Relaxed surfaces of N10Zr10O (P1)

Miller indices refer to the conventional cell with roughly a = 5.6 Å, b = 5.6 Å, c = 29.1 Å, alpha = 91.8°, beta = 86.3°, gamma = 120.0°. A slab's termination, or an adsorbate's site, needn't be the most stable one. Unless it was free, the lattice is the bulk crystal's, which may come from another functional.

A (2-13) slab (120 N, 12 O and 120 Zr atoms), relaxed in r2SCAN with the first 109 atoms held:
252
Lattice="9.6314 0 0 4.814 29.7997 0 0 0 27.3787" pbc="T T F"
Zr 4.871 27.643 11.622
Zr 7.978 27.647 11.606
Zr 4.819 11.007 11.733
Zr 8.022 11.007 11.728
Zr 11.233 11.005 11.737
Zr 4.815 19.332 11.69
Zr 8.024 19.33 11.69
Zr 11.236 19.339 11.691
Zr 11.226 27.625 11.701
Zr 1.606 2.616 11.76
Zr 8.026 3.53 11.964
Zr 3.23 8.202 12.027
Zr 3.208 16.489 12.005
Zr 6.42 16.49 12.007
Zr 9.631 16.489 12.005
Zr 6.435 8.189 12.085
Zr 9.596 8.196 12.052
N 6.419 26.034 12.243
N 9.624 26.037 12.232
N 12.847 26.036 12.232
Zr 4.816 5.151 12.326
O 6.581 1.67 12.408
O 9.476 1.671 12.403
Zr 1.605 5.513 12.407
N 4.814 14.9 12.602
N 8.026 14.9 12.601
N 11.235 14.901 12.601
O 3.207 1.611 12.672
N 9.585 28.807 12.772
N 12.933 28.79 12.85
N 6.42 20.374 12.872
N 9.629 20.372 12.872
N 12.841 20.372 12.872
Zr 4.814 24.628 12.871
Zr 8.025 24.63 12.872
Zr 11.235 24.569 12.859
N 6.374 28.772 12.928
N 1.604 9.23 13.236
N 4.814 9.227 13.235
N 8.025 9.244 13.239
Zr 3.209 13.459 13.229
Zr 6.42 13.457 13.23
Zr 9.63 13.459 13.23
N 4.814 17.676 13.219
N 8.026 17.676 13.22
N 11.235 17.676 13.219
N 3.223 6.578 13.487
N 6.419 23.148 13.49
N 9.629 23.147 13.493
N 12.842 23.147 13.491
N 6.323 6.546 13.627
N 9.713 6.541 13.65
N 1.547 3.789 13.758
N 4.982 3.747 13.941
N 4.814 11.999 13.854
N 8.025 12.001 13.854
N 11.235 11.997 13.854
N 7.917 3.725 14.04
Zr 8.025 29.638 13.989
Zr 4.815 29.787 14.022
Zr 4.809 21.558 14.084
Zr 8.029 21.558 14.083
Zr 11.236 21.557 14.091
Zr 9.686 27.038 14.336
Zr 12.793 27.042 14.32
Zr 3.207 10.402 14.442
Zr 9.635 10.401 14.446
Zr 3.209 18.725 14.404
Zr 6.42 18.734 14.404
Zr 9.631 18.727 14.404
Zr 6.41 27.02 14.415
Zr 6.421 2.011 14.473
Zr 6.417 10.4 14.451
Zr 3.21 2.925 14.678
Zr 8.045 7.596 14.741
Zr 4.815 15.884 14.719
Zr 8.024 15.884 14.719
Zr 11.236 15.884 14.72
Zr 1.619 7.583 14.799
Zr 4.781 7.591 14.766
N 4.808 25.431 14.946
N 8.031 25.431 14.946
Zr 9.632 4.546 15.039
N 11.235 25.429 14.956
O 1.765 1.065 15.122
O 4.66 1.066 15.117
Zr 6.421 4.908 15.121
N 3.21 14.295 15.315
N 6.419 14.295 15.314
N 9.63 14.295 15.315
O 8.022 1.006 15.386
N 4.769 28.202 15.485
N 4.814 19.767 15.586
N 8.025 19.767 15.586
N 11.235 19.769 15.585
Zr 6.419 23.964 15.572
Zr 9.63 24.022 15.585
Zr 12.84 24.025 15.586
N 8.118 28.184 15.564
N 11.189 28.166 15.641
N 6.42 8.625 15.95
N 9.63 8.621 15.949
Zr 4.814 12.854 15.943
Zr 8.025 12.853 15.943
Zr 11.235 12.852 15.944
N 3.21 17.07 15.934
N 6.42 17.071 15.933
N 9.63 17.07 15.933
N 3.209 8.639 15.953
N 1.51 0.246 7.735
N 4.815 18.705 8.106
N 8.025 18.706 8.106
N 11.235 18.707 8.107
Zr 3.392 0.78 8.355
N 9.722 7.719 8.44
N 6.337 7.963 8.352
N 1.533 4.586 8.479
N 5.017 4.717 8.599
N 7.851 4.812 8.771
Zr 0.326 1.364 8.914
Zr 3.21 19.728 8.942
Zr 6.419 19.73 8.943
Zr 9.63 19.73 8.942
Zr 9.683 28.077 9.034
Zr 6.42 28.23 9.038
Zr 12.741 28.064 9.065
Zr 6.455 3.339 9.181
Zr 3.222 3.979 9.308
Zr 9.706 5.602 9.332
Zr 8.092 8.68 9.258
Zr 6.324 6.132 9.379
Zr 4.816 17.053 9.388
Zr 8.024 17.054 9.386
Zr 11.234 17.053 9.388
N 4.804 26.645 9.44
O 4.668 2.044 9.506
Zr 1.497 8.662 9.48
Zr 4.948 8.886 9.483
N 8.017 26.601 9.455
N 11.276 26.553 9.48
O 1.954 2.032 9.835
N 3.209 15.479 9.809
N 6.42 15.476 9.81
N 9.63 15.477 9.81
O 8.099 2.103 9.924
N 14.377 29.413 10.003
N 4.817 20.924 10.147
N 8.024 20.928 10.149
N 11.237 20.923 10.149
N 8.101 29.345 10.098
Zr 12.851 25.245 10.24
Zr 6.431 25.263 10.226
Zr 9.636 25.271 10.228
N 11.186 29.325 10.157
N 3.201 9.837 10.485
N 9.683 9.814 10.507
N 3.209 18.252 10.491
N 6.42 18.253 10.492
N 9.631 18.254 10.491
N 6.391 9.889 10.561
Zr 4.815 14.126 10.59
Zr 8.025 14.129 10.588
Zr 11.235 14.125 10.59
N 4.878 7.25 10.833
N 7.974 7.309 10.777
N 4.832 23.77 10.764
N 8.015 23.787 10.761
N 11.239 23.761 10.767
N 1.558 7.173 10.927
N 6.314 4.34 11.09
Zr 4.78 0.577 11.246
N 3.206 12.669 11.157
N 6.414 12.672 11.156
N 9.638 12.661 11.157
Zr 7.978 0.447 11.279
N 9.825 4.29 11.268
Zr 6.42 22.167 11.28
Zr 9.628 22.17 11.275
Zr 12.847 22.162 11.275
N 3.108 4.299 11.371
N 4.812 22.527 16.227
N 8.031 22.543 16.234
N 11.233 22.532 16.225
N 8.025 6.012 16.264
N 1.491 5.935 16.403
N 4.91 5.89 16.445
N 6.342 3.197 16.451
N 3.209 11.399 16.589
N 6.417 11.4 16.588
N 9.632 11.401 16.584
N 2.973 3.135 16.772
N 9.753 3.202 16.802
Zr 6.422 20.928 16.774
Zr 9.628 20.936 16.77
Zr 12.843 20.932 16.768
Zr 12.834 29.028 16.831
Zr 9.592 29.311 16.947
Zr 8.118 26.419 17.046
Zr 1.572 1.318 17.07
Zr 1.613 9.813 17.142
Zr 4.805 9.826 17.145
Zr 4.742 26.289 17.07
Zr 7.953 2.209 17.247
Zr 8.03 9.841 17.153
Zr 4.814 18.116 17.182
Zr 8.028 18.12 17.183
Zr 11.235 18.123 17.185
Zr 11.188 26.448 17.21
Zr 3.21 15.172 17.354
Zr 6.42 15.174 17.354
Zr 9.629 15.176 17.354
Zr 4.635 4.094 17.542
Zr 6.475 7.142 17.502
Zr 9.533 7.133 17.511
O 6.567 0.541 17.621
O 9.397 0.66 17.748
Zr 3.275 6.988 17.675
N 9.619 24.73 17.668
N 12.855 24.691 17.662
N 6.422 24.845 17.748
O 3.136 0.447 17.803
Zr 1.587 4.438 17.757
N 12.912 27.405 17.994
N 9.568 27.568 17.97
N 4.815 13.735 18.095
N 8.028 13.731 18.089
N 11.236 13.736 18.095
Zr 4.829 23.306 18.226
Zr 8.009 23.339 18.227
Zr 11.239 23.276 18.223
N 3.21 19.165 18.33
N 6.419 19.164 18.333
N 9.631 19.167 18.332
Zr 3.209 12.247 18.581
Zr 6.419 12.247 18.583
Zr 9.633 12.248 18.578
N 3.29 5.134 18.693
N 1.601 8.104 18.72
N 4.834 8.099 18.743
N 8.018 8.082 18.77
N 9.622 21.933 18.949
N 6.425 21.922 18.966
N 12.847 21.925 18.956
N 4.817 10.856 19.308
N 8.028 10.854 19.302
N 11.235 10.852 19.315
Zr 4.811 20.398 19.307
Zr 8.034 20.404 19.308
Zr 11.234 20.383 19.314
Zr 3.207 9.324 19.694
Zr 6.416 9.309 19.689
Zr 9.642 9.315 19.688

A (-122) slab (120 N, 12 O and 120 Zr atoms), relaxed in r2SCAN with the first 132 atoms held:
252
Lattice="9.6316 0 0 1.6053 29.8002 0 0 0 29.0324" pbc="T T F"
N 3.211 15.506 11.705
N 6.42 15.506 11.704
N 9.632 15.505 11.703
O 4.972 2.276 11.902
O 7.868 2.275 11.896
Zr 3.211 6.119 11.898
Zr 9.632 5.756 11.979
N 1.611 26.642 12.072
N 4.816 26.64 12.061
N 8.02 26.642 12.071
Zr 8.012 8.794 12.219
Zr 6.421 4.135 12.341
Zr 1.585 8.807 12.277
Zr 4.85 8.801 12.253
Zr 1.604 17.094 12.299
Zr 4.815 17.094 12.298
Zr 8.027 17.095 12.299
Zr 3.21 3.221 12.544
Zr 3.213 11.611 12.569
Zr 6.424 11.613 12.577
Zr 9.626 11.612 12.573
Zr 3.21 19.936 12.615
Zr 6.421 19.937 12.614
Zr 9.631 19.944 12.612
Zr 9.64 28.231 12.602
Zr 6.364 28.249 12.681
Zr 3.257 28.252 12.697
Zr 1.61 22.769 12.934
Zr 4.815 22.768 12.927
Zr 8.022 22.769 12.936
Zr 6.421 1.049 13.028
Zr 9.632 1.197 12.995
N 1.713 4.936 12.978
N 4.649 4.959 13.077
N 1.606 13.212 13.166
N 4.816 13.21 13.166
N 8.027 13.209 13.167
N 8.085 4.999 13.261
N 3.307 7.757 13.391
N 9.548 7.752 13.368
N 6.407 7.788 13.532
N 3.209 24.359 13.527
N 6.422 24.358 13.526
N 9.633 24.359 13.529
N 4.816 10.438 13.784
N 8.027 10.441 13.783
N 1.605 10.455 13.78
Zr 3.21 14.67 13.789
Zr 6.421 14.67 13.79
Zr 9.633 14.669 13.79
N 1.604 18.886 13.798
N 4.816 18.886 13.798
N 8.025 18.886 13.798
N 8.073 0.183 14.089
N 3.21 21.585 14.146
N 6.422 21.583 14.146
N 9.631 21.583 14.147
Zr 1.605 25.839 14.147
Zr 8.026 25.841 14.146
N 1.513 0.2 14.166
N 4.862 0.217 14.245
Zr 4.816 25.78 14.16
O 6.425 2.822 14.345
N 1.605 16.111 14.417
N 4.816 16.111 14.417
N 8.026 16.112 14.418
O 0.156 2.882 14.616
O 3.052 2.881 14.609
Zr 8.027 6.724 14.612
Zr 4.816 6.361 14.692
N 3.204 27.247 14.785
N 6.427 27.247 14.786
N 9.632 27.245 14.775
Zr 3.196 9.399 14.933
Zr 6.401 9.412 14.991
Zr 9.666 9.407 14.966
Zr 3.211 17.701 15.013
Zr 6.42 17.7 15.013
Zr 9.631 17.7 15.012
Zr 1.606 4.741 15.054
Zr 8.026 3.827 15.257
Zr 1.608 12.219 15.291
Zr 4.811 12.218 15.286
Zr 8.029 12.217 15.282
Zr 1.606 20.543 15.327
Zr 4.815 20.55 15.326
Zr 8.026 20.541 15.329
Zr 4.825 28.836 15.315
Zr 8.073 28.858 15.411
Zr 11.18 28.854 15.395
Zr 3.207 23.375 15.649
Zr 6.426 23.375 15.648
Zr 9.631 23.373 15.641
Zr 1.605 1.654 15.742
Zr 4.816 1.803 15.708
N 6.529 5.541 15.692
N 9.465 5.564 15.791
N 3.211 13.814 15.88
N 6.422 13.818 15.879
N 9.632 13.815 15.88
N 3.269 5.604 15.975
N 4.733 8.358 16.082
N 8.122 8.363 16.105
N 1.591 8.393 16.246
N 1.607 24.963 16.24
N 4.817 24.964 16.243
N 8.025 24.964 16.241
N 3.211 11.046 16.497
N 9.632 11.043 16.498
N 6.421 11.06 16.494
Zr 1.605 15.276 16.504
Zr 4.817 15.274 16.504
Zr 8.026 15.275 16.503
N 3.21 19.492 16.512
N 6.42 19.492 16.512
N 9.632 19.492 16.511
N 3.257 0.788 16.803
N 6.329 0.806 16.88
N 1.606 22.188 16.86
N 4.816 22.189 16.861
N 8.026 22.19 16.859
Zr 3.211 26.447 16.86
Zr 6.421 26.444 16.86
Zr 9.632 26.386 16.873
N 0.046 0.823 16.959
O 1.609 3.427 17.059
N 3.211 16.717 17.132
N 6.421 16.717 17.131
N 9.632 16.716 17.131
O 4.972 3.487 17.33
O 7.868 3.486 17.323
Zr 3.211 7.33 17.326
Zr 1.609 21.598 7.726
Zr 4.816 21.582 7.721
Zr 8.023 21.598 7.726
N 3.206 23.138 8.088
N 6.427 23.138 8.087
N 9.632 23.137 8.082
N 3.21 20.351 8.702
N 6.422 20.351 8.702
N 9.632 20.352 8.697
Zr 4.816 24.511 8.798
Zr 1.593 24.562 8.8
Zr 8.04 24.559 8.799
N 3.122 28.835 9.032
N 6.521 28.851 9.024
N 3.211 25.98 9.326
N 6.422 25.98 9.321
N 9.633 26.077 9.265
Zr 4.816 27.674 9.759
Zr 1.604 19.409 9.948
Zr 4.815 19.409 9.942
Zr 8.028 19.409 9.948
Zr 1.711 27.596 9.939
Zr 7.931 27.591 9.938
Zr 1.603 11.064 10.074
Zr 4.816 11.076 10.069
Zr 8.025 11.077 10.069
Zr 3.207 22.17 10.244
Zr 6.425 22.17 10.244
Zr 9.632 22.166 10.244
Zr 1.624 0.528 10.388
Zr 4.847 0.516 10.364
N 3.207 12.633 10.427
N 6.421 12.642 10.425
N 9.636 12.637 10.431
N 1.607 23.772 10.793
N 4.816 23.763 10.796
N 8.026 23.774 10.794
N 6.422 9.843 11.032
N 1.48 6.923 11.122
N 3.225 9.872 11.072
N 9.615 9.871 11.073
N 3.21 18.324 11.094
N 6.421 18.324 11.094
N 9.632 18.324 11.092
Zr 1.606 14.014 11.165
Zr 4.817 14.011 11.163
Zr 8.025 14.009 11.159
N 1.61 20.973 11.412
N 4.816 20.97 11.408
N 8.022 20.973 11.412
Zr 9.635 25.258 11.437
N 4.834 29.35 11.353
Zr 3.221 25.271 11.454
Zr 6.409 25.27 11.451
N 7.922 29.349 11.469
N 1.718 29.411 11.507
O 1.578 2.188 11.81
Zr 9.597 6.912 17.465
N 1.606 27.832 17.59
N 4.804 27.767 17.567
N 8.022 27.818 17.558
Zr 7.982 9.919 17.656
Zr 1.58 10.044 17.68
Zr 4.887 9.973 17.659
Zr 1.605 18.313 17.694
Zr 4.815 18.312 17.692
Zr 8.027 18.313 17.694
Zr 6.343 5.399 17.824
Zr 3.275 29.289 17.923
Zr 6.354 29.315 17.916
Zr 9.651 29.523 17.926
Zr 3.208 4.43 18.041
Zr 9.635 12.904 18.038
Zr 3.21 21.078 17.983
Zr 6.421 21.078 17.984
Zr 9.632 21.08 17.982
Zr 3.209 12.873 18.076
Zr 6.423 12.869 18.066
Zr 9.457 2.771 18.392
N 1.673 6.173 18.357
N 4.595 6.207 18.488
Zr 6.359 2.277 18.583
N 1.607 14.496 18.605
N 4.812 14.487 18.6
N 8.029 14.499 18.592
N 8.06 6.246 18.655
N 3.272 9.048 18.777
N 9.562 9.106 18.89
N 6.453 9.159 18.931
Zr 3.21 15.96 19.145
Zr 6.421 15.964 19.146
Zr 9.633 15.963 19.145
N 8.091 1.406 19.167
N 4.765 11.64 19.212
N 8.058 11.71 19.155
N 1.605 20.132 19.223
N 4.816 20.131 19.221
N 8.026 20.132 19.223
N 1.616 11.666 19.253
O 6.442 4.028 19.541
O 2.646 3.979 19.807
N 1.606 17.347 19.86
N 4.816 17.345 19.86
N 8.026 17.345 19.859
O 9.497 3.855 19.988
Zr 9.485 10.696 20.244
Zr 3.211 18.894 20.216
Zr 6.42 18.894 20.216
Zr 9.631 18.896 20.214
Zr 3.323 10.482 20.251
Zr 1.622 5.704 20.444
Zr 4.688 7.465 20.403
Zr 8.133 7.884 20.406
Zr 6.366 10.497 20.487
Zr 7.891 5.109 20.63
N 6.559 6.675 20.995
N 9.376 6.453 21.124
N 3.083 6.751 21.215
N 4.735 9.596 21.306
N 8.113 9.796 21.388

A (2-13) slab (120 N, 12 O and 120 Zr atoms), relaxed in r2SCAN with the first 132 atoms held:
252
Lattice="9.6314 0 0 4.814 29.7997 0 0 0 29.033" pbc="T T F"
O 1.765 1.065 11.709
O 4.66 1.066 11.703
Zr 6.421 4.908 11.707
N 3.21 14.295 11.901
N 6.419 14.295 11.901
N 9.63 14.295 11.902
O 8.022 1.006 11.972
N 4.769 28.202 12.072
N 4.814 19.767 12.172
N 8.025 19.767 12.173
N 11.235 19.769 12.172
Zr 6.419 23.964 12.159
Zr 9.63 24.022 12.172
Zr 12.84 24.025 12.173
N 8.118 28.184 12.15
N 11.189 28.166 12.228
N 3.209 8.639 12.539
N 6.42 8.625 12.536
N 9.63 8.621 12.535
Zr 4.814 12.854 12.53
Zr 8.025 12.853 12.529
Zr 11.235 12.852 12.531
N 3.21 17.07 12.52
N 6.42 17.071 12.519
N 9.63 17.07 12.52
N 8.039 5.973 12.787
N 4.813 22.542 12.793
N 8.026 22.542 12.792
N 11.234 22.543 12.79
N 1.507 5.94 12.928
N 4.897 5.936 12.951
N 6.362 3.183 13.059
N 9.798 3.142 13.241
N 3.209 11.396 13.155
N 6.419 11.392 13.154
N 9.63 11.393 13.154
N 3.101 3.12 13.341
Zr 12.841 29.033 13.289
Zr 9.631 29.182 13.322
Zr 6.42 20.951 13.392
Zr 9.625 20.953 13.385
Zr 12.845 20.953 13.384
Zr 4.871 26.433 13.636
Zr 7.978 26.436 13.62
Zr 4.819 9.796 13.747
Zr 8.022 9.797 13.743
Zr 4.815 18.121 13.705
Zr 8.024 18.119 13.704
Zr 11.235 18.129 13.705
Zr 11.226 26.415 13.715
Zr 1.606 1.406 13.774
Zr 1.602 9.795 13.752
Zr 8.026 2.319 13.978
Zr 3.23 6.991 14.042
Zr 3.208 15.278 14.019
Zr 6.42 15.279 14.021
Zr 9.631 15.279 14.019
Zr 6.435 6.978 14.1
Zr 9.596 6.986 14.066
N 9.624 24.826 14.246
N 12.847 24.826 14.247
Zr 4.816 3.94 14.34
N 6.419 24.823 14.257
O 6.581 0.46 14.423
O 9.476 0.461 14.417
Zr 1.605 4.303 14.421
N 4.814 13.69 14.616
N 8.026 13.689 14.615
N 11.235 13.69 14.615
O 3.206 0.4 14.686
N 9.585 27.597 14.786
N 3.21 19.161 14.887
N 6.42 19.163 14.886
N 9.629 19.161 14.886
Zr 4.814 23.417 14.886
Zr 8.025 23.42 14.886
Zr 11.235 23.359 14.873
N 6.373 27.561 14.942
N 12.933 27.579 14.864
N 4.814 8.016 15.249
Zr 3.209 12.248 15.243
Zr 6.42 12.247 15.244
Zr 9.63 12.248 15.244
N 4.814 16.465 15.234
N 8.026 16.465 15.234
N 11.235 16.465 15.233
N 1.604 8.019 15.25
N 8.025 8.033 15.253
N 3.223 5.367 15.501
N 6.419 21.937 15.504
N 9.629 21.936 15.507
N 12.842 21.937 15.505
N 6.323 5.335 15.641
N 9.713 5.331 15.664
N 1.547 2.578 15.773
N 4.814 10.788 15.868
N 8.025 10.791 15.868
N 11.235 10.787 15.868
N 4.982 2.537 15.955
Zr 8.025 28.428 16.003
Zr 4.815 28.577 16.036
N 7.917 2.514 16.054
Zr 4.809 20.348 16.098
Zr 8.029 20.348 16.097
Zr 11.236 20.346 16.105
Zr 9.686 25.827 16.35
Zr 12.793 25.831 16.334
Zr 3.209 17.514 16.418
Zr 6.42 17.523 16.419
Zr 9.631 17.516 16.418
Zr 6.41 25.81 16.429
Zr 6.421 0.801 16.487
Zr 3.207 9.192 16.456
Zr 6.417 9.19 16.465
Zr 9.635 9.191 16.461
Zr 3.21 1.714 16.692
Zr 4.815 14.673 16.733
Zr 8.024 14.673 16.733
Zr 11.235 14.674 16.735
Zr 1.619 6.373 16.813
Zr 4.78 6.38 16.78
Zr 8.045 6.386 16.755
N 4.808 24.221 16.96
N 8.031 24.221 16.96
N 11.235 24.218 16.971
Zr 9.631 3.335 17.054
Zr 6.421 3.698 17.135
O 6.579 29.654 17.136
O 9.474 29.655 17.131
N 3.21 13.084 17.329
N 6.419 13.085 17.328
N 9.63 13.085 17.329
N 1.518 7.375 7.645
N 4.896 7.176 7.727
N 6.548 4.331 7.818
N 9.886 4.033 7.908
N 3.072 4.255 8.039
Zr 1.74 2.688 8.403
Zr 3.266 8.077 8.546
Zr 8.009 3.284 8.589
Zr 4.944 5.045 8.631
Zr 1.499 5.464 8.628
Zr 6.308 8.061 8.782
Zr 9.778 8.277 8.789
Zr 3.208 16.472 8.817
Zr 6.42 16.473 8.818
Zr 9.631 16.473 8.817
O 9.765 1.437 9.046
O 6.983 1.559 9.224
N 4.815 14.923 9.173
N 8.024 14.925 9.173
N 11.236 14.923 9.172
O 3.19 1.606 9.491
N 4.866 9.219 9.821
N 8.015 9.245 9.78
N 4.814 17.71 9.81
N 8.025 17.71 9.809
N 11.236 17.71 9.811
N 1.572 9.289 9.879
Zr 3.209 13.542 9.886
Zr 6.42 13.537 9.888
Zr 9.629 13.542 9.888
N 6.355 28.784 9.864
N 3.178 6.738 10.101
N 9.701 6.685 10.143
N 6.359 6.626 10.256
N 1.572 3.826 10.379
N 4.818 12.065 10.433
N 8.023 12.075 10.429
N 11.233 12.077 10.442
Zr 8.088 29.654 10.449
N 5.037 3.785 10.545
Zr 0.175 0.349 10.641
N 7.958 3.751 10.676
Zr 6.423 2.009 10.991
Zr 3.208 10.448 10.968
Zr 6.421 10.451 10.958
Zr 9.627 10.482 10.996
Zr 3.209 18.657 11.048
Zr 9.629 18.657 11.049
Zr 6.42 18.659 11.05
Zr 9.697 26.892 11.115
Zr 12.776 26.867 11.108
Zr 6.4 27.101 11.105
Zr 3.288 2.978 11.208
Zr 4.816 15.89 11.339
Zr 8.024 15.892 11.338
Zr 11.235 15.891 11.34
Zr 1.648 7.498 11.377
Zr 4.744 7.552 11.374
Zr 8.051 7.623 11.353
N 4.814 25.41 11.441
N 11.247 25.345 11.465
N 8.029 25.396 11.473
Zr 9.666 4.491 11.569
O 12.868 29.567 17.221
N 4.701 26.99 17.524
N 11.236 18.548 17.625
N 4.81 18.552 17.62
N 8.029 18.552 17.62
Zr 6.416 22.837 17.596
Zr 9.642 22.849 17.582
Zr 12.83 22.85 17.578
N 8.129 26.928 17.562
N 11.217 26.929 17.679
N 8.151 4.501 17.911
Zr 4.813 11.589 17.871
Zr 8.025 11.592 17.869
Zr 11.237 11.588 17.874
N 3.21 15.902 17.939
N 6.419 15.903 17.939
N 9.629 15.902 17.94
N 3.208 7.422 18.001
N 9.646 7.45 17.96
N 6.405 7.45 17.962
N 11.235 21.342 18.236
N 4.813 21.351 18.239
N 8.025 21.353 18.239
N 3.209 10.221 18.608
N 6.424 10.212 18.606
N 9.626 10.215 18.603
Zr 12.822 27.907 18.642
Zr 9.598 27.895 18.668
Zr 3.213 19.749 18.789
Zr 6.419 19.745 18.788
Zr 9.626 19.748 18.789
Zr 8.027 8.642 18.959
Zr 1.605 8.656 18.964
Zr 4.814 8.654 18.964
Zr 4.815 16.988 19.085
Zr 8.023 16.988 19.084
Zr 11.235 16.987 19.091
Zr 4.709 25.175 19.093
Zr 8.12 25.17 19.093
Zr 11.235 25.253 19.272
N 9.629 23.559 19.712
N 12.84 23.559 19.706
N 6.418 23.656 19.768
N 9.53 26.43 20.007
N 12.929 26.414 19.999
Zr 4.827 22.141 20.233
Zr 8.011 22.139 20.233
Zr 11.235 22.09 20.235
N 3.209 17.929 20.331
N 6.42 17.931 20.336
N 9.629 17.93 20.331
N 9.624 20.717 20.945
N 12.845 20.717 20.945
N 6.419 20.716 20.951
Zr 4.81 19.178 21.306
Zr 8.028 19.177 21.306
Zr 11.235 19.161 21.312
